Relaxed surfaces of PtNiS2 (Pmmm)

Miller indices refer to the conventional cell with roughly a = 3.3 Å, b = 3.5 Å, c = 5.9 Å. A slab's termination, or an adsorbate's site, needn't be the most stable one. Unless it was free, the lattice is the bulk crystal's, which may come from another functional.

A (101) slab (5 Ni, 5 Pt and 10 S atoms), relaxed in r2SCAN:
20
Lattice="3.5021 0 0 0 6.7939 0 0 0 27.2117" pbc="T T F"
S 0 3.732 7.213
Ni 0 1.803 8.014
Pt 1.751 5.058 7.976
S 0 6.479 8.561
S 0 2.268 10.048
Ni 0 0.213 10.712
Pt 1.751 3.635 10.698
S 0 4.968 11.469
S 0 0.683 12.858
Pt 1.751 2.023 13.606
Ni 0 5.42 13.606
S 0 3.363 14.354
S 0 5.871 15.742
Pt 1.751 0.411 16.514
Ni 0 3.833 16.499
S 0 1.778 17.164
S 0 4.36 18.65
Ni 0 2.242 19.198
Pt 1.751 5.781 19.236
S 0 0.313 19.999

A (100) slab (10 Ni, 10 Pt and 20 S atoms), relaxed in r2SCAN:
40
Lattice="3.5021 0 0 0 11.8915 0 0 0 30.6553" pbc="T T F"
S 0 4.417 7.259
S 0 7.475 7.259
Pt 1.751 5.946 7.39
Ni 0 3.071 8.86
Ni 0 8.821 8.86
Pt 1.751 5.946 10.321
S 0 1.516 10.378
S 0 4.433 10.441
S 0 7.458 10.441
S 0 10.376 10.378
Pt 1.751 0 10.463
Ni 0 2.969 12.034
Ni 0 8.922 12.034
Pt 1.751 0 13.678
S 0 1.535 13.682
S 0 4.412 13.69
Pt 1.751 5.946 13.714
S 0 7.479 13.69
S 0 10.356 13.682
Ni 0 2.973 15.328
Ni 0 8.919 15.328
Pt 1.751 0 16.942
S 0 1.534 16.965
S 0 4.41 16.974
Pt 1.751 5.946 16.977
S 0 7.481 16.974
S 0 10.358 16.965
Ni 0 2.976 18.622
Ni 0 8.915 18.622
S 0 1.513 20.214
Pt 1.751 5.946 20.192
S 0 10.379 20.214
Pt 1.751 0 20.334
S 0 4.43 20.277
S 0 7.461 20.277
Ni 0 2.875 21.795
Ni 0 9.016 21.795
Pt 1.751 0 23.265
S 0 1.529 23.396
S 0 10.363 23.396

A (102) slab (14 Ni, 14 Pt and 28 S atoms), relaxed in r2SCAN with the first 24 atoms held:
56
Lattice="7.0041 0 0 0 8.864 0 0 0 28.5873" pbc="T T F"
Pt 1.751 3.988 11.52
Pt 5.253 3.988 11.52
S 0 0.521 12.587
S 3.502 0.521 12.587
Ni 0 7.201 12.622
Ni 3.502 7.201 12.622
S 0 5.018 12.658
S 3.502 5.018 12.658
Pt 1.751 1.55 13.725
Pt 5.253 1.55 13.725
Ni 0 4.763 14.827
Ni 3.502 4.763 14.827
S 0 6.947 14.791
S 3.502 6.947 14.791
S 0 2.58 14.863
S 3.502 2.58 14.863
Pt 1.751 7.976 15.929
Pt 5.253 7.976 15.929
Ni 0 2.326 17.032
Ni 3.502 2.326 17.032
S 0 4.509 16.996
S 3.502 4.509 16.996
S 0 0.142 17.068
S 3.502 0.142 17.068
S 0.013 1.248 7.02
S 3.489 1.248 7.02
S 0.003 5.071 8.27
S 3.499 5.071 8.27
Pt 1.751 0.842 8.407
Pt 5.253 0.9 8.38
Ni 0.022 2.916 8.432
Ni 3.48 2.916 8.432
Pt 1.751 6.164 9.386
Pt 5.253 6.153 9.388
Ni 3.513 0.765 10.387
Ni 6.993 0.765 10.387
S 3.505 7.392 10.385
S 7.001 7.392 10.385
S 0 2.893 10.492
S 3.502 2.893 10.492
Pt 1.751 5.527 18.128
Pt 5.253 5.54 18.146
S 0.016 2.117 19.214
S 3.486 2.117 19.214
S 0.016 6.629 19.178
S 3.486 6.629 19.178
Ni 0.181 8.774 19.237
Ni 3.321 8.774 19.237
Pt 1.751 3.266 20.238
Pt 5.253 3.263 20.258
Ni 0.346 6.364 21.213
Ni 3.156 6.364 21.213
S 0.012 4.29 21.395
S 3.49 4.29 21.395
S 0.674 8.504 21.404
S 2.828 8.504 21.404

A (011) slab (5 Ni, 5 Pt and 10 S atoms), relaxed in r2SCAN:
20
Lattice="3.2871 0 0 0 6.9004 0 0 0 27.7501" pbc="T T F"
S 0 5.605 7.192
Pt 0 0.817 7.956
Ni 1.644 4.393 7.953
S 0 3.092 8.561
S 0 0.446 10.164
Ni 1.644 6.076 10.8
Pt 0 2.642 10.859
S 0 4.853 11.58
S 0 2.231 13.159
Ni 1.644 0.993 13.875
Pt 0 4.443 13.875
S 0 6.656 14.591
S 0 4.033 16.171
Ni 1.644 2.811 16.95
Pt 0 6.244 16.891
S 0 1.54 17.586
S 0 5.795 19.189
Pt 0 1.169 19.794
Ni 1.644 4.494 19.797
S 0 3.281 20.558

A (102) slab (28 Ni, 28 Pt and 56 S atoms), relaxed in r2SCAN:
112
Lattice="7.0041 0 0 3.5021 17.728 0 0 0 29.6541" pbc="T T F"
S 3.404 16.596 7.103
S 7.093 16.596 7.103
S 3.534 3.56 8.193
S 6.963 3.56 8.193
S 4.174 7.778 8.177
S 6.323 7.778 8.177
S 3.465 12.766 8.272
S 7.032 12.766 8.272
Ni 3.888 5.629 8.408
Ni 6.609 5.629 8.408
Pt 5.248 16.8 8.36
Ni 3.353 14.918 8.484
Ni 7.144 14.918 8.484
Pt 8.751 17.22 8.524
Pt 5.248 2.415 9.286
Pt 1.746 2.563 9.324
Pt 8.751 11.617 9.357
Pt 5.248 11.697 9.377
Ni 3.709 8.138 10.329
Ni 6.788 8.138 10.329
S 3.536 10.398 10.32
S 6.961 10.398 10.32
S 3.459 1.415 10.403
S 7.038 1.415 10.403
S 3.524 5.979 10.435
S 6.973 5.979 10.435
Ni 3.586 16.962 10.434
Ni 6.911 16.962 10.434
S 3.494 14.855 10.538
S 7.003 14.855 10.538
Pt 1.746 4.903 11.477
Pt 5.248 4.898 11.536
Pt 5.248 13.751 11.529
Pt 8.751 13.791 11.587
S 3.5 8.378 12.49
S 6.997 8.378 12.49
Ni 3.505 10.548 12.529
Ni 6.992 10.548 12.529
Ni 3.477 1.661 12.6
Ni 7.02 1.661 12.6
S 3.479 3.842 12.632
S 7.018 3.842 12.632
S 3.5 17.232 12.625
S 6.997 17.232 12.625
S 3.503 12.71 12.652
S 6.994 12.71 12.652
Pt 1.746 7.341 13.643
Pt 5.248 7.344 13.66
Pt 5.248 16.219 13.773
Pt 8.751 16.214 13.769
S 3.496 10.777 14.709
S 7.001 10.777 14.709
S 3.489 1.91 14.789
S 7.008 1.91 14.789
Ni 3.462 4.109 14.799
Ni 7.035 4.109 14.799
S 3.489 6.308 14.808
S 7.008 6.308 14.808
Ni 3.497 12.973 14.799
Ni 6.999 12.973 14.799
S 3.499 15.169 14.888
S 6.998 15.169 14.888
Pt 5.248 9.733 15.829
Pt 8.751 9.728 15.824
Pt 5.248 0.875 15.937
Pt 1.746 0.878 15.955
S 3.492 13.236 16.945
S 7.005 13.236 16.945
S 3.479 4.376 16.965
S 7.018 4.376 16.965
Ni 3.477 6.557 16.997
Ni 7.02 6.557 16.997
S 3.495 8.715 16.972
S 7.002 8.715 16.972
Ni 3.49 15.398 17.068
Ni 7.007 15.398 17.068
S 3.495 17.569 17.107
S 7.002 17.569 17.107
Pt 5.248 12.156 18.011
Pt 1.746 3.316 18.12
Pt 5.248 3.321 18.061
Pt 8.751 12.195 18.068
S 3.501 11.092 19.059
S 6.996 11.092 19.059
S 3.524 2.24 19.163
S 6.973 2.24 19.163
S 3.459 6.804 19.194
S 7.038 6.804 19.194
Ni 3.409 8.985 19.163
Ni 7.088 8.985 19.163
Ni 3.709 0.081 19.268
Ni 6.788 0.081 19.268
S 3.459 15.549 19.278
S 7.038 15.549 19.278
Pt 8.751 14.249 20.22
Pt 5.248 14.33 20.241
Pt 1.746 5.655 20.274
Pt 5.248 5.804 20.311
Pt 5.248 8.727 21.073
Ni 3.642 11.028 21.113
Ni 6.855 11.028 21.113
Ni 3.888 2.59 21.189
Ni 6.609 2.59 21.189
Pt 8.751 9.147 21.237
S 3.53 13.181 21.326
S 6.967 13.181 21.326
S 4.174 0.441 21.421
S 6.323 0.441 21.421
S 3.534 4.659 21.405
S 6.963 4.659 21.405
S 3.591 9.351 22.494
S 6.906 9.351 22.494
